Relaxed structures: Pm-3m TbMg(100) on Im-3 IrP3(100)

9 cells of TbMg(100) on 2 of IrP3(100), with [001] along [01-1]; the film is strained by −0.2% and −0.2% in the plane and +0.3% along its normal. The learned potential PET-MAD placed the film on the substrate, for up to three pairs of terminations. DFT then relaxed up to 6 Å on each side of the interface, with the rest of the substrate held and the rest of the film rigid, and the same atoms of each slab alone.

The interface (48 Ir, 36 Mg, 144 P and 36 Tb atoms), relaxed in r2SCAN+rVV10:
264
Lattice="8.0195 8.0195 0 -8.0195 8.0195 0 0 0 51.2" pbc="T T F"
P -0.006 2.872 6.683
P -0.002 5.144 6.678
P -0.006 10.891 6.683
P -0.002 13.164 6.678
P -5.088 8.02 7.345
P -2.94 8.02 7.345
P 2.932 8.02 7.345
P 5.08 8.02 7.345
P -4.015 5.03 7.597
P 4.005 5.03 7.597
P -4.016 11.009 7.594
P 4.004 11.009 7.594
Ir -1.96 2.014 8.118
Ir 1.95 2.015 8.116
Ir -1.958 6.006 8.118
Ir 1.949 6.005 8.116
Ir -1.96 10.033 8.118
Ir 1.95 10.035 8.116
Ir -1.958 14.025 8.118
Ir 1.949 14.024 8.116
P -0.004 6.927 8.948
P -0.004 14.946 8.948
P -0.003 1.093 8.952
P -1.137 4.009 8.987
P 1.126 4.01 8.987
P -0.003 9.112 8.952
P -1.137 12.029 8.987
P 1.126 12.03 8.987
P -5.134 6.838 10.059
P -2.894 6.838 10.061
P 2.885 6.838 10.059
P 5.126 6.838 10.061
P -5.135 9.2 10.058
P -2.893 9.2 10.06
P 2.884 9.2 10.058
P 5.126 9.2 10.06
P -1.17 4.011 11.21
P 1.169 4.01 11.21
P -1.17 12.03 11.21
P 1.169 12.029 11.21
P 0.001 1.115 11.276
P 0 6.907 11.277
P 0.001 9.135 11.276
P 0 14.926 11.277
Ir -2.005 2.005 12.08
Ir 2.005 2.005 12.08
Ir -6.015 6.015 12.08
Ir -2.005 6.015 12.08
Ir 2.005 6.015 12.08
Ir 6.015 6.015 12.08
Ir -2.005 10.024 12.08
Ir 2.005 10.024 12.08
P -4.01 5.125 12.917
P 4.01 5.125 12.917
P -4.01 10.914 12.917
P 4.01 10.914 12.917
P -5.178 8.02 12.97
P -2.841 8.02 12.97
P 2.841 8.02 12.97
P 5.178 8.02 12.97
P -1.115 2.841 14.085
P 1.115 2.841 14.085
P -1.115 5.178 14.085
P 1.115 5.178 14.085
P -1.115 10.861 14.085
P 1.115 10.861 14.085
P -1.115 13.198 14.085
P 1.115 13.198 14.085
P -5.178 8.02 15.2
P -2.841 8.02 15.2
P 2.841 8.02 15.2
P 5.178 8.02 15.2
P -4.01 5.125 15.254
P 4.01 5.125 15.254
P -4.01 10.914 15.254
P 4.01 10.914 15.254
Ir -2.005 2.005 16.09
Ir 2.005 2.005 16.09
Ir -6.015 6.015 16.09
Ir -2.005 6.015 16.09
Ir 2.005 6.015 16.09
Ir 6.015 6.015 16.09
Ir -2.005 10.024 16.09
Ir 2.005 10.024 16.09
P 0 1.115 16.926
P 0 6.904 16.926
P 0 9.135 16.926
P 0 14.924 16.926
P -1.169 4.01 16.98
P 1.169 4.01 16.98
P -1.168 12.029 16.98
P 1.168 12.029 16.98
P -5.125 6.851 18.095
P -2.895 6.851 18.095
P 2.895 6.851 18.095
P 5.125 6.851 18.095
P -5.125 9.188 18.095
P -2.895 9.188 18.095
P 2.895 9.188 18.095
P 5.125 9.188 18.095
P -1.169 4.01 19.21
P 1.169 4.01 19.21
P -1.168 12.029 19.21
P 1.168 12.029 19.21
P 0 1.115 19.263
P 0 6.904 19.263
P 0 9.135 19.263
P 0 14.924 19.263
Ir -2.005 2.005 20.1
Ir 2.005 2.005 20.1
Ir -6.015 6.015 20.1
Ir -2.005 6.015 20.1
Ir 2.005 6.015 20.1
Ir 6.015 6.015 20.1
Ir -2.005 10.024 20.1
Ir 2.005 10.024 20.1
P -4.01 5.125 20.936
P 4.01 5.125 20.936
P -4.01 10.914 20.936
P 4.01 10.914 20.936
P -5.178 8.02 20.99
P -2.841 8.02 20.99
P 2.841 8.02 20.99
P 5.178 8.02 20.99
P -1.115 2.841 22.105
P 1.115 2.841 22.105
P -1.115 5.178 22.105
P 1.115 5.178 22.105
P -1.115 10.861 22.105
P 1.115 10.861 22.105
P -1.115 13.198 22.105
P 1.115 13.198 22.105
P -5.178 8.02 23.22
P -2.841 8.02 23.22
P 2.841 8.02 23.22
P 5.178 8.02 23.22
P -4.01 5.125 23.273
P 4.01 5.125 23.273
P -4.01 10.914 23.273
P 4.01 10.914 23.273
Ir -2.005 2.005 24.11
Ir 2.005 2.005 24.11
Ir -6.015 6.015 24.11
Ir -2.005 6.015 24.11
Ir 2.005 6.015 24.11
Ir 6.015 6.015 24.11
Ir -2.005 10.024 24.11
Ir 2.005 10.024 24.11
P -0.002 1.116 24.917
P 0.002 6.903 24.918
P 0.003 9.135 24.918
P -0.002 14.923 24.918
P -1.168 4.013 25.05
P 1.168 4.006 25.051
P -1.168 12.026 25.051
P 1.168 12.033 25.05
P -5.125 6.847 26.146
P -2.893 6.847 26.146
P 2.886 6.861 26.084
P 5.134 6.861 26.084
P -5.125 9.191 26.146
P -2.894 9.191 26.146
P 2.885 9.177 26.084
P 5.134 9.177 26.084
P -0.015 1.117 27.234
P 0.016 6.901 27.234
P 0.016 9.136 27.234
P -0.015 14.92 27.234
P -1.151 4.041 27.324
P 1.152 3.976 27.323
P -1.151 11.995 27.323
P 1.152 12.061 27.324
P 4.01 4.736 27.829
P 4.01 11.3 27.829
Ir 1.915 1.962 28.114
Ir 2.01 6.033 28.065
Ir 6.011 6.033 28.066
Ir -1.914 6.056 28.114
Ir -1.914 9.982 28.114
Ir 2.01 10.004 28.065
Ir 6.011 10.004 28.065
Ir 1.914 14.075 28.114
Tb -4.009 8.019 28.716
P 2.934 8.018 28.957
P 5.087 8.018 28.957
P -4.009 5.081 29.101
P -4.009 10.955 29.101
P -6.463 8.017 29.785
P -1.555 8.017 29.785
P -1.238 2.678 30.32
P 1.239 5.334 30.318
P 1.239 10.698 30.32
P -1.238 13.354 30.318
Tb 4.011 5.685 30.44
Tb 4.011 10.347 30.439
Tb 1.498 2.702 30.797
Tb -1.497 5.311 30.797
Tb 1.003 8.016 30.763
Tb 7.018 8.016 30.763
Tb -1.497 10.721 30.797
Tb 1.499 13.33 30.797
Mg -6.284 8.015 32.721
Mg -1.732 8.015 32.722
Mg -1.5 2.613 32.859
Mg 1.502 5.399 32.859
Mg 1.502 10.632 32.859
Mg -1.5 13.419 32.858
Mg -4.009 5.337 32.968
Mg 4.011 8.015 33.001
Mg -4.009 10.693 32.968
Tb 1.32 2.634 34.78
Tb -1.317 5.377 34.78
Tb 1.254 8.015 34.834
Tb 6.768 8.015 34.834
Tb -1.318 10.654 34.78
Tb 1.319 13.396 34.78
Tb 4.011 5.34 34.906
Tb 4.011 10.69 34.906
Tb -4.009 8.015 34.98
Mg -1.335 2.669 36.707
Mg -4.009 5.342 36.707
Mg 1.338 5.342 36.707
Mg -6.682 8.015 36.707
Mg -1.336 8.015 36.707
Mg 4.011 8.015 36.707
Mg -4.009 10.688 36.707
Mg 1.338 10.688 36.707
Mg -1.336 13.361 36.707
Tb 1.338 2.669 38.608
Tb -1.336 5.342 38.608
Tb 4.011 5.342 38.608
Tb -4.009 8.015 38.608
Tb 1.338 8.015 38.608
Tb 6.684 8.015 38.608
Tb -1.335 10.688 38.608
Tb 4.011 10.688 38.608
Tb 1.338 13.361 38.608
Mg -1.333 2.669 40.493
Mg -4.007 5.342 40.493
Mg 1.34 5.342 40.493
Mg -6.68 8.015 40.493
Mg -1.333 8.015 40.493
Mg 4.013 8.015 40.493
Mg -4.007 10.688 40.493
Mg 1.34 10.688 40.493
Mg -1.333 13.362 40.493
Tb 1.339 2.667 42.415
Tb -1.335 5.34 42.415
Tb 4.012 5.34 42.415
Tb -4.008 8.013 42.415
Tb 1.339 8.013 42.415
Tb 6.685 8.013 42.415
Tb -1.335 10.686 42.415
Tb 4.012 10.686 42.415
Tb 1.339 13.36 42.415
Mg -1.333 2.667 44.374
Mg -4.006 5.34 44.374
Mg 1.341 5.34 44.374
Mg -6.679 8.014 44.374
Mg -1.333 8.014 44.374
Mg 4.014 8.014 44.374
Mg -4.006 10.687 44.374
Mg 1.341 10.687 44.374
Mg -1.333 13.36 44.374

The strained slab of Pm-3m TbMg(100) alone (36 Mg and 36 Tb atoms), relaxed in r2SCAN+rVV10:
72
Lattice="8.0195 8.0195 0 -8.0195 8.0195 0 0 0 26.88" pbc="T T F"
Tb 1.339 3.277 6.884
Tb -1.335 5.95 6.884
Tb 4.012 5.95 6.884
Tb -4.008 8.623 6.884
Tb 1.339 8.623 6.884
Tb 6.685 8.623 6.884
Tb -1.335 11.296 6.884
Tb 4.012 11.296 6.884
Tb 1.339 13.969 6.884
Mg -1.335 3.276 8.697
Mg -4.008 5.95 8.697
Mg 1.339 5.95 8.697
Mg -6.681 8.623 8.697
Mg -1.335 8.623 8.697
Mg 4.012 8.623 8.697
Mg -4.008 11.296 8.697
Mg 1.339 11.296 8.697
Mg -1.335 13.969 8.697
Tb 1.339 3.276 10.549
Tb -1.335 5.95 10.549
Tb 4.012 5.95 10.549
Tb -4.008 8.623 10.549
Tb 1.339 8.623 10.549
Tb 6.685 8.623 10.549
Tb -1.335 11.296 10.549
Tb 4.012 11.296 10.549
Tb 1.339 13.969 10.549
Mg -1.335 3.276 12.436
Mg -4.008 5.949 12.436
Mg 1.338 5.949 12.436
Mg -6.681 8.623 12.436
Mg -1.335 8.623 12.436
Mg 4.011 8.623 12.436
Mg -4.008 11.296 12.436
Mg 1.338 11.296 12.436
Mg -1.335 13.969 12.436
Tb 1.338 3.276 14.337
Tb -1.335 5.949 14.337
Tb 4.011 5.949 14.337
Tb -4.008 8.623 14.337
Tb 1.338 8.623 14.337
Tb 6.685 8.623 14.337
Tb -1.335 11.296 14.337
Tb 4.011 11.296 14.337
Tb 1.338 13.969 14.337
Mg -1.333 3.276 16.223
Mg -4.006 5.95 16.223
Mg 1.34 5.95 16.223
Mg -6.679 8.623 16.223
Mg -1.333 8.623 16.223
Mg 4.014 8.623 16.223
Mg -4.006 11.296 16.223
Mg 1.34 11.296 16.223
Mg -1.333 13.969 16.223
Tb 1.339 3.274 18.144
Tb -1.334 5.948 18.144
Tb 4.012 5.948 18.144
Tb -4.007 8.621 18.144
Tb 1.339 8.621 18.144
Tb 6.685 8.621 18.144
Tb -1.334 11.294 18.144
Tb 4.012 11.294 18.144
Tb 1.339 13.967 18.144
Mg -1.332 3.275 20.103
Mg -4.005 5.948 20.103
Mg 1.341 5.948 20.103
Mg -6.678 8.621 20.103
Mg -1.332 8.621 20.103
Mg 4.014 8.621 20.103
Mg -4.005 11.294 20.103
Mg 1.341 11.294 20.103
Mg -1.332 13.967 20.103

The interface (48 Ir, 36 Mg, 144 P and 36 Tb atoms), relaxed in r2SCAN+rVV10:
264
Lattice="8.0195 8.0195 0 -8.0195 8.0195 0 0 0 50.4" pbc="T T F"
P -0.006 2.872 6.746
P -0.002 5.144 6.741
P -0.006 10.891 6.746
P -0.002 13.164 6.741
P -5.088 8.02 7.408
P -2.94 8.02 7.408
P 2.932 8.02 7.408
P 5.08 8.02 7.408
P -4.015 5.03 7.66
P 4.005 5.03 7.66
P -4.016 11.009 7.657
P 4.004 11.009 7.657
Ir -1.96 2.014 8.181
Ir 1.95 2.015 8.179
Ir -1.958 6.006 8.181
Ir 1.949 6.005 8.179
Ir -1.96 10.033 8.181
Ir 1.95 10.035 8.179
Ir -1.958 14.025 8.181
Ir 1.949 14.024 8.179
P -0.003 1.093 9.015
P -1.137 4.009 9.05
P 1.126 4.01 9.05
P -0.004 6.927 9.011
P -0.003 9.112 9.015
P -1.137 12.029 9.05
P 1.126 12.03 9.05
P -0.004 14.946 9.011
P -5.134 6.838 10.122
P -2.894 6.838 10.124
P 2.885 6.838 10.122
P 5.126 6.838 10.124
P -5.135 9.2 10.121
P -2.893 9.2 10.123
P 2.884 9.2 10.121
P 5.126 9.2 10.123
P 0.001 1.115 11.339
P -1.17 4.011 11.273
P 1.169 4.01 11.274
P 0 6.907 11.34
P 0.001 9.135 11.339
P -1.17 12.03 11.273
P 1.169 12.029 11.274
P 0 14.926 11.34
Ir -2.005 2.005 12.143
Ir 2.005 2.005 12.143
Ir -6.015 6.015 12.143
Ir -2.005 6.015 12.143
Ir 2.005 6.015 12.143
Ir 6.015 6.015 12.143
Ir -2.005 10.024 12.143
Ir 2.005 10.024 12.143
P -4.01 5.125 12.98
P 4.01 5.125 12.98
P -5.178 8.02 13.033
P -2.841 8.02 13.033
P 2.841 8.02 13.033
P 5.178 8.02 13.033
P -4.01 10.914 12.98
P 4.01 10.914 12.98
P -1.115 2.841 14.148
P 1.115 2.841 14.148
P -1.115 5.178 14.148
P 1.115 5.178 14.148
P -1.115 10.861 14.148
P 1.115 10.861 14.148
P -1.115 13.198 14.148
P 1.115 13.198 14.148
P -4.01 5.125 15.317
P 4.01 5.125 15.317
P -5.178 8.02 15.263
P -2.841 8.02 15.263
P 2.841 8.02 15.263
P 5.178 8.02 15.263
P -4.01 10.914 15.317
P 4.01 10.914 15.317
Ir -2.005 2.005 16.153
Ir 2.005 2.005 16.153
Ir -6.015 6.015 16.153
Ir -2.005 6.015 16.153
Ir 2.005 6.015 16.153
Ir 6.015 6.015 16.153
Ir -2.005 10.024 16.153
Ir 2.005 10.024 16.153
P 0 1.115 16.99
P -1.169 4.01 17.043
P 1.169 4.01 17.043
P 0 6.904 16.99
P 0 9.135 16.99
P -1.168 12.029 17.043
P 1.168 12.029 17.043
P 0 14.924 16.99
P -5.125 6.851 18.158
P -2.895 6.851 18.158
P 2.895 6.851 18.158
P 5.125 6.851 18.158
P -5.125 9.188 18.158
P -2.895 9.188 18.158
P 2.895 9.188 18.158
P 5.125 9.188 18.158
P 0 1.115 19.327
P -1.169 4.01 19.273
P 1.169 4.01 19.273
P 0 6.904 19.327
P 0 9.135 19.327
P -1.168 12.029 19.273
P 1.168 12.029 19.273
P 0 14.924 19.327
Ir -2.005 2.005 20.163
Ir 2.005 2.005 20.163
Ir -6.015 6.015 20.163
Ir -2.005 6.015 20.163
Ir 2.005 6.015 20.163
Ir 6.015 6.015 20.163
Ir -2.005 10.024 20.163
Ir 2.005 10.024 20.163
P -4.01 5.125 20.999
P 4.01 5.125 20.999
P -4.01 10.914 20.999
P 4.01 10.914 20.999
P -5.178 8.02 21.053
P -2.841 8.02 21.053
P 2.841 8.02 21.053
P 5.178 8.02 21.053
P -1.115 2.841 22.168
P 1.115 2.841 22.168
P -1.115 5.178 22.168
P 1.115 5.178 22.168
P -1.115 10.861 22.168
P 1.115 10.861 22.168
P -1.115 13.198 22.168
P 1.115 13.198 22.168
P -4.01 5.125 23.336
P 4.01 5.125 23.336
P -5.178 8.02 23.283
P -2.841 8.02 23.283
P 2.841 8.02 23.283
P 5.178 8.02 23.283
P -4.01 10.914 23.336
P 4.01 10.914 23.336
Ir -2.005 2.005 24.173
Ir 2.005 2.005 24.173
Ir -6.015 6.015 24.173
Ir -2.005 6.015 24.173
Ir 2.005 6.015 24.173
Ir 6.015 6.015 24.173
Ir -2.005 10.024 24.173
Ir 2.005 10.024 24.173
P -0.001 1.098 24.937
P -0.001 6.921 24.937
P -0.001 9.155 24.942
P 0 14.903 24.942
P -1.164 4.01 25.058
P 1.168 4.01 25.052
P -1.171 12.029 25.101
P 1.162 12.029 25.085
P -2.899 6.832 26.205
P 2.895 6.844 26.198
P -5.136 6.85 26.199
P 5.125 6.861 26.198
P -5.125 9.194 26.198
P -2.895 9.178 26.198
P 2.883 9.188 26.198
P 5.121 9.206 26.205
P 0.001 1.075 27.213
P 0.001 6.944 27.213
P -1.126 4.01 27.297
P 1.144 4.009 27.286
P -0.023 9.205 27.266
P 1.167 12.029 27.324
P -0.023 14.853 27.265
P -1.178 12.029 27.403
Ir -1.92 1.973 28.172
Ir 1.926 1.963 28.164
Ir -6.021 6.02 28.187
Ir -1.92 6.046 28.172
Ir 1.927 6.056 28.164
Ir 5.999 6.05 28.182
Ir -2.02 9.988 28.182
Ir 1.999 10.018 28.187
P -3.975 5.117 29.095
P 2.854 7.974 29.093
P -5.166 8.064 29.093
P 4.044 10.921 29.095
P 4.024 5.138 29.212
P -2.873 7.966 29.154
P 5.147 8.072 29.154
P -3.995 10.9 29.212
Mg 0.047 8.569 29.784
Mg 0.047 15.488 29.784
Mg 1.807 4.009 29.95
P -0.003 2.221 30.014
P -0.003 5.797 30.014
Mg -1.84 4.009 30.076
Mg -1.142 12.029 30.079
P 1.199 10.921 30.332
P 1.198 13.136 30.332
Mg 5.541 6.421 30.953
Mg -2.478 9.617 30.953
Mg -4.986 6.7 31.082
Mg 3.034 9.338 31.082
Tb 2.125 6.606 31.616
Tb -5.894 9.431 31.616
Tb -1.905 6.753 31.74
Tb 6.115 9.284 31.742
Tb 3.333 12.029 31.972
Tb -3.567 12.029 32.228
Tb 0.079 4.009 32.505
Tb 0.163 9.827 32.658
Tb 0.163 14.229 32.658
Mg 5.22 6.733 34.078
Mg -5.011 6.781 34.098
Mg -2.799 9.304 34.078
Mg 3.009 9.257 34.098
Mg 0.096 1.273 34.309
Mg -2.55 4.009 34.304
Mg 0.095 6.745 34.309
Mg 2.571 4.009 34.485
Mg -0.012 12.028 34.645
Tb 0.051 4.009 36.236
Tb -2.622 6.682 36.236
Tb 2.724 6.682 36.236
Tb -5.295 9.355 36.236
Tb 0.051 9.355 36.236
Tb 5.398 9.355 36.236
Tb -2.622 12.028 36.236
Tb 2.724 12.028 36.236
Tb 0.051 14.701 36.236
Mg 0.051 1.336 38.137
Mg -2.622 4.009 38.137
Mg 2.724 4.009 38.137
Mg -5.295 6.682 38.137
Mg 0.051 6.682 38.137
Mg 5.398 6.682 38.137
Mg -2.622 9.355 38.137
Mg 2.724 9.355 38.137
Mg 0.051 12.028 38.137
Tb 0.05 4.009 40.043
Tb -2.623 6.683 40.043
Tb 2.724 6.683 40.043
Tb -5.296 9.356 40.043
Tb 0.05 9.356 40.043
Tb 5.397 9.356 40.043
Tb -2.623 12.029 40.043
Tb 2.724 12.029 40.043
Tb 0.051 14.702 40.043
Mg 0.053 1.337 41.95
Mg -2.62 4.01 41.95
Mg 2.726 4.01 41.95
Mg -5.293 6.683 41.95
Mg 0.053 6.683 41.95
Mg 5.4 6.683 41.95
Mg -2.62 9.356 41.95
Mg 2.726 9.356 41.95
Mg 0.053 12.03 41.95
Tb 0.053 4.008 43.796
Tb -2.62 6.681 43.796
Tb 2.726 6.681 43.796
Tb -5.293 9.354 43.796
Tb 0.053 9.354 43.796
Tb 5.399 9.354 43.796
Tb -2.62 12.027 43.796
Tb 2.726 12.027 43.796
Tb 0.053 14.7 43.796

The strained slab of Pm-3m TbMg(100) alone (36 Mg and 36 Tb atoms), relaxed in r2SCAN+rVV10:
72
Lattice="8.0195 8.0195 0 -8.0195 8.0195 0 0 0 26.88" pbc="T T F"
Mg -2.64 4.012 6.744
Mg 2.69 3.997 6.741
Mg -5.315 6.686 6.746
Mg 5.372 6.684 6.745
Mg -2.642 9.336 6.747
Mg 0.031 12.011 6.75
Mg 0.035 1.331 6.755
Mg 0.024 6.681 6.758
Mg 2.689 9.346 6.751
Tb 0.027 4.003 8.781
Tb -2.647 6.676 8.784
Tb 2.702 6.674 8.774
Tb -5.319 9.348 8.781
Tb 5.375 9.349 8.773
Tb 0.027 9.35 8.781
Tb -2.645 12.026 8.772
Tb 2.699 12.023 8.775
Tb 0.025 14.694 8.773
Mg 0.025 1.328 10.67
Mg -2.648 4 10.67
Mg 2.702 4.004 10.67
Mg -5.323 6.674 10.671
Mg 0.03 6.676 10.672
Mg 5.373 6.677 10.668
Mg 2.702 9.349 10.668
Mg -2.646 9.353 10.671
Mg 0.026 12.023 10.67
Tb 0.027 4.003 12.553
Tb -2.646 6.676 12.553
Tb 2.7 6.676 12.553
Tb -5.319 9.349 12.553
Tb 0.027 9.349 12.553
Tb 5.373 9.349 12.553
Tb -2.646 12.022 12.553
Tb 2.7 12.022 12.553
Tb 0.027 14.695 12.553
Mg 0.027 1.33 14.453
Mg -2.646 4.003 14.453
Mg 2.7 4.003 14.453
Mg -5.319 6.676 14.453
Mg 0.027 6.676 14.453
Mg 5.373 6.676 14.453
Mg -2.646 9.349 14.453
Mg 2.7 9.349 14.453
Mg 0.027 12.022 14.453
Tb 0.026 4.003 16.359
Tb -2.647 6.677 16.359
Tb 2.699 6.677 16.359
Tb -5.32 9.35 16.359
Tb 0.026 9.35 16.359
Tb 5.372 9.35 16.359
Tb -2.647 12.023 16.359
Tb 2.699 12.023 16.359
Tb 0.026 14.696 16.359
Mg 0.029 1.331 18.266
Mg -2.644 4.004 18.266
Mg 2.702 4.004 18.266
Mg -5.317 6.677 18.266
Mg 0.029 6.677 18.266
Mg 5.375 6.677 18.266
Mg -2.644 9.35 18.266
Mg 2.702 9.35 18.266
Mg 0.029 12.024 18.266
Tb 0.029 4.002 20.112
Tb -2.644 6.675 20.112
Tb 2.702 6.675 20.112
Tb -5.318 9.348 20.112
Tb 0.029 9.348 20.112
Tb 5.375 9.348 20.112
Tb -2.644 12.021 20.112
Tb 2.702 12.021 20.112
Tb 0.029 14.694 20.112
